Relaxed structures: amorphous Fe48Co27Y25

A learned potential made each cell by melting and quenching, and DFT then relaxed it at 0 K.

A cell of the glass, with its volume free (27 Co, 48 Fe and 25 Y atoms), relaxed in r2SCAN:
100
Lattice="11.8783 0 0 0 11.8783 0 0 0 11.8783" pbc="T T T"
Y 8.029 1.915 0.088
Fe 4.229 8.73 0.176
Co 1.847 8.491 0.931
Y 2.674 11.381 0.898
Fe 11.003 7.459 1.169
Fe 8.159 7.494 1.284
Fe 1.2 6.228 1.453
Y 9.482 10.129 1.48
Fe 6.289 5.395 1.578
Y 0.54 3.41 1.747
Fe 3.619 6.563 1.676
Y 4.031 3.326 1.82
Y 9.412 4.912 1.883
Fe 5.764 7.844 1.952
Co 3.675 9.106 2.353
Y 5.862 10.958 2.524
Co 0.188 11.618 2.815
Y 0.386 8.912 3.249
Fe 9.667 7.501 3.324
Fe 2.268 5.106 3.43
Fe 7.79 8.853 3.392
Fe 4.851 5.621 3.466
Co 7.324 6.441 3.455
Y 9.96 1.24 3.632
Fe 11.597 5.969 3.574
Y 6.882 3.319 3.819
Fe 2.847 7.471 3.761
Y 1.753 1.668 4.102
Co 11.156 3.791 4.348
Co 10.058 9.882 4.563
Y 2.873 10.474 4.576
Fe 3.784 3.682 4.728
Y 5.416 8.285 4.954
Fe 8.958 5.575 5.13
Fe 11.842 11.388 5.226
Co 1.236 4.237 5.37
Fe 6.228 5.625 5.412
Fe 1.116 6.743 5.383
Co 10.773 7.634 5.426
Fe 3.599 5.875 5.499
Co 8.34 7.9 5.47
Y 7.69 10.799 5.526
Y 4.91 1.105 5.657
Co 7.942 1.561 5.816
Fe 9.746 3.12 5.971
Fe 2.759 8.008 6.317
Fe 11.86 1.922 6.396
Fe 11.195 5.334 6.355
Fe 0.702 9.313 6.403
Fe 9.898 0.342 6.622
Fe 7.543 3.715 6.596
Co 1.891 0.375 6.8
Fe 2.364 2.711 6.868
Fe 10.253 9.511 7.028
Co 7.281 6.054 7.338
Co 9.546 7.044 7.334
Fe 2.197 5.463 7.379
Y 4.924 4.011 7.454
Fe 4.583 6.965 7.593
Fe 0.106 7.321 7.75
Co 9.311 4.728 7.751
Co 11.813 11.574 7.788
Co 0.292 3.863 7.881
Y 3.69 10.07 7.954
Y 7.019 1.101 8.332
Y 7.183 8.699 8.315
Fe 2.314 7.677 8.73
Fe 0.955 1.65 8.8
Y 10.013 2.315 8.846
Fe 0.411 9.513 8.922
Fe 7.505 4.065 9.11
Co 2.508 3.554 9.198
Fe 10.784 5.7 9.22
Y 3.676 1.08 9.282
Fe 10.123 8.226 9.315
Fe 6.046 6.056 9.412
Co 8.421 6.424 9.402
Fe 3.64 5.623 9.467
Fe 1.212 5.575 9.574
Y 9.714 10.957 9.628
Co 4.518 7.964 9.833
Co 1.488 11.398 9.867
Fe 0.322 3.408 10.448
Co 2.396 9.384 10.527
Co 9.34 4.445 10.591
Fe 0.262 7.622 10.593
Y 5.266 3.482 10.782
Co 8.477 8.924 10.925
Y 6.076 10.675 10.922
Fe 2.529 6.99 11.203
Co 2.213 2.327 11.275
Co 9.642 6.857 11.328
Fe 6.514 7.836 11.325
Fe 7.439 5.491 11.392
Co 2.436 4.661 11.539
Fe 11.574 5.412 11.62
Fe 4.824 6.115 11.601
Fe 0.154 9.715 11.687
Y 11.696 0.69 11.815
Co 10.424 3.013 11.873

A cell of the glass, with its volume free (27 Co, 48 Fe and 25 Y atoms), relaxed in r2SCAN:
100
Lattice="11.8296 0 0 0 11.8296 0 0 0 11.8296" pbc="T T T"
Co 8.697 8.089 0.121
Fe 11.819 10.565 0.135
Fe 11.15 2.148 0.157
Y 4.157 3.662 0.378
Co 4.672 6.679 0.436
Fe 6.234 8.601 0.35
Fe 7.843 10.494 0.596
Fe 3.697 8.797 0.738
Fe 9.894 0.107 0.94
Co 1.82 2.21 0.883
Fe 11.184 6.462 0.87
Co 9.69 4.278 0.953
Co 0.402 3.997 1.071
Y 7.14 5.597 1.067
Fe 0.977 8.475 1.13
Fe 2.307 10.732 1.076
Y 7.452 1.749 1.441
Co 0.411 0.566 1.5
Fe 10.236 9.24 1.571
Fe 6.015 10.446 2.098
Fe 10.054 2.465 2.438
Co 9.385 6.795 2.417
Fe 7.807 8.615 2.357
Y 1.989 5.446 2.528
Y 3.621 1.011 2.595
Fe 5.344 8.054 2.592
Fe 4.734 5.786 2.686
Fe 2.715 8.034 2.793
Fe 8.327 11.144 2.842
Fe 10.976 4.91 2.863
Fe 3.881 10.002 3.034
Fe 11.638 7.481 3.126
Co 10.422 0.29 3.395
Co 8.594 4.154 3.371
Y 0.86 10.389 3.449
Co 6.119 0.38 3.577
Y 0.764 2.409 3.698
Y 5.597 3.249 4.216
Y 6.959 6.542 4.387
Co 9.757 6.087 4.623
Y 9.709 9.327 4.558
Fe 4.177 8.251 4.828
Fe 10.354 3.684 4.907
Co 0.381 5.476 4.857
Y 6.622 9.819 4.946
Co 1.785 7.797 4.975
Y 8.375 1.239 5.097
Co 2.96 2.38 5.548
Y 3.335 5.495 5.523
Fe 11.368 7.532 5.55
Y 3.811 11.359 5.573
Co 10.897 0.405 5.732
Fe 1.245 0.936 6.086
Fe 1.091 3.811 6.279
Fe 8.874 7.291 6.439
Y 8.149 4.077 6.74
Y 0.825 9.936 6.756
Fe 10.762 5.339 6.936
Fe 10.88 2.614 7.023
Co 5.155 8.891 6.952
Fe 1.064 6.611 7.106
Fe 3.051 8.038 7.151
Y 5.829 6.237 7.672
Co 2.67 0.362 7.814
Fe 10.755 8.047 7.809
Y 9.263 10.674 7.936
Fe 11.585 0.44 8.136
Co 1.376 2.277 8.103
Fe 7.324 8.569 8.1
Y 3.799 3.179 8.177
Y 5.838 11.349 8.183
Co 2.934 5.882 8.471
Fe 8.788 6.251 8.501
Fe 9.193 1.745 8.619
Fe 0.796 4.5 8.62
Co 2.823 10.073 8.594
Co 9.895 4.194 8.941
Co 1.331 8.116 8.952
Fe 11.268 6.359 9.36
Co 11.677 10.055 9.486
Fe 11.388 2.464 9.579
Co 9.311 8.209 9.603
Y 6.561 2.444 9.785
Y 4.535 8.376 9.759
Fe 7.515 4.81 9.922
Fe 4.989 5.468 10.215
Co 7.345 9.664 10.205
Co 10.488 0.406 10.286
Fe 7.093 7.113 10.289
Y 1.768 0.526 10.415
Fe 8.068 0.218 10.52
Fe 1.574 3.401 10.655
Fe 1.926 9.423 10.848
Fe 9.136 2.929 10.89
Co 11.306 4.511 10.872
Fe 9.655 10.137 10.944
Fe 9.381 5.964 11.016
Fe 11.335 8.226 10.987
Y 1.984 6.372 11.088
Y 5.01 11.364 11.495

A cell of the glass, with its volume free (27 Co, 48 Fe and 25 Y atoms), relaxed in r2SCAN:
100
Lattice="11.8096 0 0 0 11.8096 0 0 0 11.8096" pbc="T T T"
Fe 8.407 1.897 0.229
Fe 4.335 0.829 0.286
Co 5.888 2.711 0.362
Co 10.846 1.921 0.5
Fe 9.819 4.06 0.537
Fe 2.353 10.862 0.471
Fe 11.694 11.524 0.724
Co 9.178 8.407 0.823
Fe 4.878 10.075 0.819
Fe 8.304 6.184 0.944
Co 10.669 6.329 0.884
Fe 4.327 7.22 1.15
Fe 6.591 8.011 1.154
Fe 0.179 9.054 1.165
Y 1.767 1.814 1.38
Co 7.749 10.138 1.541
Fe 5.858 5.32 1.62
Fe 7.566 3.726 1.792
Co 9.366 0.251 1.928
Y 1.375 6.464 1.931
Y 6.646 0.721 2.219
Fe 11.642 3.822 2.194
Fe 2.851 9.077 2.229
Fe 9.464 2.565 2.475
Fe 3.607 11.557 2.463
Fe 10.257 9.987 2.559
Fe 1.109 10.916 2.603
Co 2.134 4.138 2.931
Fe 9.653 4.99 2.871
Fe 10.32 7.448 2.905
Co 3.938 5.543 2.992
Fe 11.307 1.026 3.063
Y 4.48 2.759 3.065
Co 7.547 6.027 3.092
Fe 5.598 7.207 3.308
Fe 8.056 8.376 3.255
Fe 0.533 8.684 3.658
Fe 8.195 10.698 3.883
Co 2.038 0.811 3.985
Y 5.326 9.834 4.01
Fe 9.049 1.113 4.305
Fe 0.793 2.778 4.263
Fe 2.361 10.144 4.506
Fe 10.32 3.311 4.748
Y 7.475 3.677 4.709
Fe 11.606 10.811 4.726
Co 9.89 8.974 4.837
Co 9.062 6.061 4.908
Y 3.078 7.359 4.904
Co 5.342 5.574 5.026
Y 11.657 5.948 5.065
Co 7.165 7.365 5.15
Fe 11.251 1.15 5.609
Y 2.943 3.919 5.695
Y 6.123 0.839 5.765
Fe 9.276 11.191 5.911
Fe 0.773 9.036 6.09
Fe 7.381 9.701 6.13
Y 2.322 0.266 6.612
Fe 9.092 1.917 6.613
Co 5.663 7.991 6.687
Fe 5.373 3.856 6.803
Fe 3.18 9.395 6.787
Fe 9.317 4.555 6.852
Co 6.971 5.596 6.897
Co 5.332 10.298 7.127
Y 0.188 3.322 7.348
Fe 4.425 6.063 7.387
Y 9.054 7.633 7.417
Co 7.341 3.036 7.748
Y 11.08 10.885 7.887
Y 1.516 6.887 8.035
Co 4.144 8.227 8.547
Y 7.539 11.76 8.511
Fe 3.046 4.469 8.621
Co 10.595 5.411 8.647
Co 1.701 9.706 8.584
Fe 6.299 6.867 8.812
Fe 6.636 9.16 8.779
Y 4.349 2.056 9.007
Co 7.991 5.071 8.972
Fe 5.683 4.513 9.183
Y 9.651 2.727 9.559
Y 4.167 10.742 9.71
Co 3.987 6.165 9.837
Fe 6.859 2.368 10.042
Y 1.119 1.009 10.093
Y 10.968 8.054 10.332
Co 9.452 5.795 10.64
Fe 7.918 7.719 10.559
Co 0.685 10.29 10.615
Y 0.493 4.646 10.788
Fe 5.275 8.244 10.76
Fe 6.091 6.07 11.145
Y 2.457 8.201 11.073
Co 6.965 9.803 11.147
Co 6.469 0.278 11.215
Y 9.462 11.005 11.177
Fe 7.621 4.266 11.26
Y 3.745 4.302 11.797

A cell of the glass, with its volume free (27 Co, 48 Fe and 25 Y atoms), relaxed in r2SCAN:
100
Lattice="11.7856 0 0 0 11.7856 0 0 0 11.7856" pbc="T T T"
Co 10.961 3.496 0.033
Y 3.71 6.652 0.025
Fe 8.348 9.148 0.12
Co 1.509 4.624 0.188
Y 2.243 1.788 0.294
Fe 7.976 0.134 0.42
Co 10.13 1.339 0.364
Fe 0.925 6.959 0.455
Fe 9.033 5.036 0.633
Co 4.39 3.645 0.702
Y 2.731 9.908 0.671
Fe 10.21 7.337 0.918
Co 6.721 3.11 1.209
Co 7.668 6.886 1.237
Y 11.426 10.753 1.468
Fe 11.43 5.256 1.647
Co 5.666 5.74 1.743
Y 5.297 0.64 1.835
Y 5.752 8.891 1.83
Fe 9.097 3.056 1.883
Y 2.535 5.004 2.67
Y 0.038 2.55 2.79
Co 7.504 4.774 2.844
Co 3.49 7.558 2.762
Y 8.817 9.034 2.933
Fe 1.854 0.049 2.968
Fe 5.136 3.756 2.997
Fe 3.164 2.192 3.078
Fe 9.551 5.943 3.052
Y 9.019 0.579 3.227
Y 0.472 7.857 3.189
Fe 7.131 2.362 3.537
Fe 3.161 9.589 3.619
Fe 7.267 6.865 3.886
Fe 5.005 6.152 3.962
Fe 3.836 11.743 4.189
Fe 11.458 0.008 4.29
Co 9.2 3.408 4.303
Fe 5.036 1.947 4.725
Fe 5.343 8.568 4.702
Co 10.571 9.767 4.829
Fe 6.493 4.067 5.083
Co 9.674 7.377 5.054
Fe 1.261 10.172 5.192
Y 6.417 11.249 5.255
Fe 8.513 5.341 5.385
Co 10.551 1.903 5.544
Y 11.594 5.014 5.467
Y 1.753 1.394 5.571
Fe 7.776 8.715 5.611
Y 3.664 4.1 5.811
Y 2.788 7.443 5.79
Fe 8.029 2.004 5.953
Co 11.695 7.963 5.987
Fe 3.574 10.167 6.007
Fe 9.159 11.271 6.076
Fe 4.317 0.531 6.703
Y 5.976 6.545 6.761
Fe 11.441 11.563 6.755
Fe 5.332 9.132 7.09
Fe 9.938 9.177 7.117
Fe 5.865 2.344 7.153
Fe 9.584 3.713 7.172
Co 7.193 4.341 7.424
Co 0.532 9.527 7.514
Co 2.232 11.148 7.632
Fe 9.799 1.309 7.741
Fe 0.131 2.757 7.655
Fe 0.777 6.792 7.826
Fe 7.54 9.748 7.762
Fe 7.408 0.433 7.913
Y 9.304 6.634 7.864
Co 1.958 4.683 7.991
Fe 4.936 4.229 8.46
Co 11.324 4.869 8.548
Co 9.578 10.87 8.604
Fe 5.227 11.002 8.59
Y 3.01 2.091 8.67
Co 3.661 6.154 8.693
Fe 7.924 2.732 8.786
Y 2.948 8.866 9.003
Co 8.78 8.846 9.618
Y 0.23 0.253 9.673
Fe 10.389 2.692 9.652
Fe 9.148 4.646 9.849
Co 8.823 0.876 9.939
Y 6.166 8.198 9.933
Fe 0.882 3.553 10.003
Fe 1.595 6.088 9.957
Co 3.305 11.486 10.003
Y 11.407 8.564 10.137
Fe 7.306 10.801 10.107
Y 5.778 1.609 10.368
Co 3.373 4.242 10.411
Y 6.461 4.916 10.751
Fe 11.072 5.667 10.841
Co 8.792 6.899 10.852
Fe 9.733 10.854 11.048
Co 5.173 10.626 11.087
Fe 8.404 2.726 11.33
